Relaxed structures from a DFT study of W(CO)6 adsorbed on bare C54-TiSi2(001)

They can include metastable forms and reference structures, such as a clean host or a free molecule. Learned potentials proposed many of the starting structures, and made any amorphous part.

A slab (6 C, 6 O, 64 Si, 32 Ti and 1 W atoms), relaxed in vdW-DF2 with the first 48 atoms held:
109
Lattice="12.8861 0 0 -1.8106 12.8293 0 0 0 27.729" pbc="T T F"
Si 5.096 0.261 5.135
Ti 2.303 0.802 5.135
Si 12.396 1.342 5.135
Si 9.702 1.865 5.135
Ti 6.909 2.405 5.135
Si 4.116 2.946 5.135
Si 1.421 3.468 5.135
Ti 11.515 4.009 5.135
Si 8.722 4.55 5.135
Si 6.028 5.072 5.135
Ti 3.235 5.613 5.135
Si 0.442 6.154 5.135
Si 10.634 6.676 5.135
Ti 7.841 7.217 5.135
Si 5.048 7.757 5.135
Si 2.354 8.28 5.135
Ti -0.44 8.82 5.135
Si 9.654 9.361 5.135
Si 6.959 9.883 5.135
Ti 4.166 10.424 5.135
Si 1.373 10.964 5.135
Si -1.321 11.486 5.135
Ti 8.773 12.027 5.135
Si 5.979 12.568 5.135
Ti 0 0 7.319
Si 10.093 0.541 7.319
Si 7.399 1.063 7.319
Ti 4.606 1.604 7.319
Si 1.813 2.144 7.319
Si 12.005 2.666 7.319
Ti 9.212 3.207 7.319
Si 6.419 3.749 7.319
Si 3.725 4.27 7.319
Ti 0.931 4.811 7.319
Si 11.025 5.352 7.319
Si 8.331 5.873 7.319
Ti 5.538 6.415 7.319
Si 2.745 6.956 7.319
Si 0.05 7.478 7.319
Ti 10.144 8.019 7.319
Si 7.35 8.559 7.319
Si 4.656 9.081 7.319
Ti 1.864 9.622 7.319
Si -0.929 10.163 7.319
Si 9.262 10.685 7.319
Ti 6.469 11.226 7.319
Si 3.677 11.766 7.319
Si 0.982 12.288 7.319
Si 3.668 0.557 9.471
Si 0.985 1.074 9.535
Ti 11.054 1.631 9.549
Si 5.571 2.663 9.466
Si 10.094 4.325 9.501
Si 4.596 5.343 9.48
Si 1.869 5.777 9.536
Ti -0.902 6.45 9.508
Si 9.153 7.038 9.49
Si 6.46 7.482 9.487
Si 0.913 8.548 9.498
Si 11.072 9.075 9.521
Ti 8.3 9.627 9.472
Si 5.476 10.214 9.489
Si 2.767 10.707 9.499
Ti 0.024 11.187 9.548
Si 10.12 11.749 9.485
Si 7.394 12.233 9.506
Ti 6.434 0 9.575
Si 8.361 2.143 9.647
Ti 2.801 3.203 9.568
Si 0.075 3.719 9.553
Ti 7.373 4.84 9.552
Ti 3.682 8.019 9.551
Si 11.675 0.146 11.564
Si 10.942 3.551 11.646
Ti 5.226 3.985 11.583
Ti 9.558 5.729 11.641
Ti 1.402 7.157 11.613
Ti 5.861 8.811 11.593
Ti 2.24 12.11 11.602
Ti 8.866 0.587 11.711
Ti 0.433 2.341 11.742
Si 6.791 6.364 11.666
Si 4.283 6.473 11.653
Si 11.386 7.891 11.695
Si 3.097 9.585 11.68
Si 0.536 9.656 11.683
Ti 10.522 10.418 11.702
Si -0.505 12.685 11.666
Si 8.67 8.283 11.76
Si 7.738 10.653 11.79
Si 5.067 11.25 11.834
Si 7.841 3.132 11.867
Si 2.424 4.762 11.895
Si 6.256 0.612 12.244
Si 3.088 2.572 12.21
Si -0.7 5.683 12.165
O 9.366 3.832 12.571
C 8.596 12.08 12.596
O -0.103 2.178 14.084
O 10.841 10.487 14.127
C 11.978 1.373 14.419
C 10.13 11.313 14.577
W 8.77 12.804 14.899
C 9.12 1.495 15.028
O 8.353 2.333 15.245
C 7.239 11.398 15.321
O 6.403 10.639 15.554
C 10.964 0.201 16.898
O 11.206 0.298 18.027

A slab (6 C, 6 O, 64 Si, 32 Ti and 1 W atoms), relaxed in optB88-vdW with the first 48 atoms held:
109
Lattice="12.6778 0 0 -1.7814 12.6219 0 0 0 27.2808" pbc="T T F"
Si 5.014 0.257 5.052
Ti 2.265 0.789 5.052
Si 12.195 1.321 5.052
Si 9.545 1.835 5.052
Ti 6.797 2.366 5.052
Si 4.05 2.899 5.052
Si 1.398 3.412 5.052
Ti 11.329 3.945 5.052
Si 8.581 4.476 5.052
Si 5.93 4.99 5.052
Ti 3.183 5.522 5.052
Si 0.434 6.054 5.052
Si 10.462 6.568 5.052
Ti 7.714 7.1 5.052
Si 4.966 7.632 5.052
Si 2.316 8.146 5.052
Ti -0.433 8.677 5.052
Si 9.498 9.21 5.052
Si 6.847 9.723 5.052
Ti 4.099 10.256 5.052
Si 1.351 10.787 5.052
Si -1.299 11.3 5.052
Ti 8.631 11.833 5.052
Si 5.883 12.365 5.052
Ti 0 0 7.201
Si 9.93 0.532 7.201
Si 7.279 1.046 7.201
Ti 4.532 1.578 7.201
Si 1.783 2.11 7.201
Si 11.811 2.623 7.201
Ti 9.063 3.156 7.201
Si 6.315 3.688 7.201
Si 3.665 4.201 7.201
Ti 0.916 4.733 7.201
Si 10.847 5.265 7.201
Si 8.196 5.779 7.201
Ti 5.448 6.311 7.201
Si 2.701 6.843 7.201
Si 0.049 7.357 7.201
Ti 9.98 7.889 7.201
Si 7.231 8.421 7.201
Si 4.581 8.934 7.201
Ti 1.834 9.466 7.201
Si -0.914 9.999 7.201
Si 9.113 10.512 7.201
Ti 6.364 11.045 7.201
Si 3.617 11.576 7.201
Si 0.966 12.089 7.201
Ti 2.733 3.163 9.322
Si 9.945 4.253 9.332
Si 4.533 5.23 9.338
Ti -0.882 6.327 9.321
Si 6.349 7.363 9.347
Si 0.917 8.401 9.349
Ti 8.182 9.452 9.33
Si 9.999 11.518 9.335
Si 3.601 0.604 9.408
Si 0.935 1.09 9.359
Ti 10.87 1.604 9.414
Si 8.212 2.069 9.432
Si 5.49 2.585 9.37
Si -0.003 3.728 9.414
Ti 7.254 4.738 9.416
Si 1.862 5.726 9.371
Si 9.02 6.9 9.361
Ti 3.626 7.882 9.439
Si 10.914 8.914 9.409
Si 5.396 10.034 9.351
Si 2.726 10.546 9.36
Ti 0.035 11.039 9.425
Si 7.302 12.021 9.362
Ti 4.541 12.615 9.371
Si 11.568 0.15 11.367
Si 10.511 3.204 11.413
Ti 8.826 0.597 11.54
Ti 5.057 3.902 11.466
Si 2.205 4.383 11.543
Ti 9.436 5.558 11.47
Si 6.69 6.233 11.486
Si 4.142 6.318 11.489
Ti 1.407 7.035 11.477
Si 11.271 7.555 11.547
Ti 5.768 8.671 11.457
Si 3.069 9.417 11.508
Si 0.494 9.488 11.489
Ti 2.296 11.914 11.495
Si -0.362 12.599 11.487
Si 3.156 2.033 11.619
Ti 0.395 2.383 11.597
Si 7.577 3.101 11.56
Si -0.493 5.121 11.571
Si 8.618 8.124 11.556
Ti 10.364 10.236 11.564
Si 7.573 10.525 11.552
Si 5.07 11.257 11.578
Si 6.155 0.923 11.829
O 9.087 3.668 12.391
C 8.553 11.837 12.375
O -0.074 2.265 13.836
O 10.629 10.345 13.901
C 11.762 1.457 14.068
C 9.911 11.21 14.255
W 10.359 0.091 14.503
C 8.875 1.535 14.601
O 8.06 2.316 14.854
C 7.068 11.358 14.991
O 6.233 10.628 15.293
C 10.69 0.4 16.47
O 10.905 0.543 17.597

A slab (64 Si and 32 Ti atoms), relaxed in vdW-DF2 with the first 48 atoms held:
96
Lattice="12.8861 0 0 -1.8106 12.8293 0 0 0 27.729" pbc="T T F"
Si 5.096 0.261 5.135
Ti 2.303 0.802 5.135
Si 12.396 1.342 5.135
Si 9.702 1.865 5.135
Ti 6.909 2.405 5.135
Si 4.116 2.946 5.135
Si 1.421 3.468 5.135
Ti 11.515 4.009 5.135
Si 8.722 4.55 5.135
Si 6.028 5.072 5.135
Ti 3.235 5.613 5.135
Si 0.442 6.154 5.135
Si 10.634 6.676 5.135
Ti 7.841 7.217 5.135
Si 5.048 7.757 5.135
Si 2.354 8.28 5.135
Ti -0.44 8.82 5.135
Si 9.654 9.361 5.135
Si 6.959 9.883 5.135
Ti 4.166 10.424 5.135
Si 1.373 10.964 5.135
Si -1.321 11.486 5.135
Ti 8.773 12.027 5.135
Si 5.979 12.568 5.135
Ti 0 0 7.319
Si 10.093 0.541 7.319
Si 7.399 1.063 7.319
Ti 4.606 1.604 7.319
Si 1.813 2.144 7.319
Si 12.005 2.666 7.319
Ti 9.212 3.207 7.319
Si 6.419 3.749 7.319
Si 3.725 4.27 7.319
Ti 0.931 4.811 7.319
Si 11.025 5.352 7.319
Si 8.331 5.873 7.319
Ti 5.538 6.415 7.319
Si 2.745 6.956 7.319
Si 0.05 7.478 7.319
Ti 10.144 8.019 7.319
Si 7.35 8.559 7.319
Si 4.656 9.081 7.319
Ti 1.864 9.622 7.319
Si -0.929 10.163 7.319
Si 9.262 10.685 7.319
Ti 6.469 11.226 7.319
Si 3.677 11.766 7.319
Si 0.982 12.288 7.319
Si 5.579 2.622 9.409
Si 3.676 0.544 9.472
Ti 11.061 1.593 9.503
Si 8.244 2.244 9.512
Si 10.161 4.221 9.471
Si 4.723 5.216 9.464
Si 1.818 5.861 9.463
Ti -0.898 6.412 9.537
Si 0.954 8.576 9.475
Si 11.073 9.077 9.479
Si 2.85 10.59 9.489
Si 10.22 11.769 9.502
Si 7.29 12.351 9.478
Ti 4.626 12.825 9.548
Si 0.923 1.043 9.567
Ti 2.805 3.207 9.609
Si 0.082 3.759 9.557
Ti 7.373 4.866 9.564
Si 9.108 7.032 9.563
Si 6.521 7.448 9.561
Ti 3.755 7.96 9.56
Ti 8.293 9.663 9.634
Si 5.536 10.23 9.555
Ti 0.03 11.222 9.559
Si 8.747 12.206 11.392
Si 3.317 5.593 11.459
Ti 9.894 5.625 11.537
Ti 2.205 11.893 11.549
Ti 8.48 0.931 11.611
Si 10.692 3.076 11.611
Ti 5.374 3.693 11.625
Ti 1.281 7.165 11.577
Si 11.525 7.963 11.624
Ti 10.673 10.414 11.64
Si 3.31 1.516 11.659
Ti 0.606 2.47 11.707
Si 8.197 3.583 11.737
Si -0.35 4.931 11.69
Si 5.81 6.263 11.736
Ti 6.031 8.89 11.661
Si 3.2 9.411 11.654
Si 0.657 9.669 11.668
Si -0.649 12.731 11.74
Si 9.064 8.041 11.915
Si 4.973 11.339 11.852
Si 5.941 0.661 12.226
Si 8.17 10.087 12.53
Si 2.847 3.553 12.69
